Relaxed crystal structures

LaGa (Cmcm), relaxed in PBEsol:
{"group": "Cmcm", "cell": {"a": 4.464, "b": 11.389, "c": 4.172}, "sites": [["La", "4c", 0, 0.1443, 0.25], ["Ga", "4c", 0, 0.4336, 0.25]]}
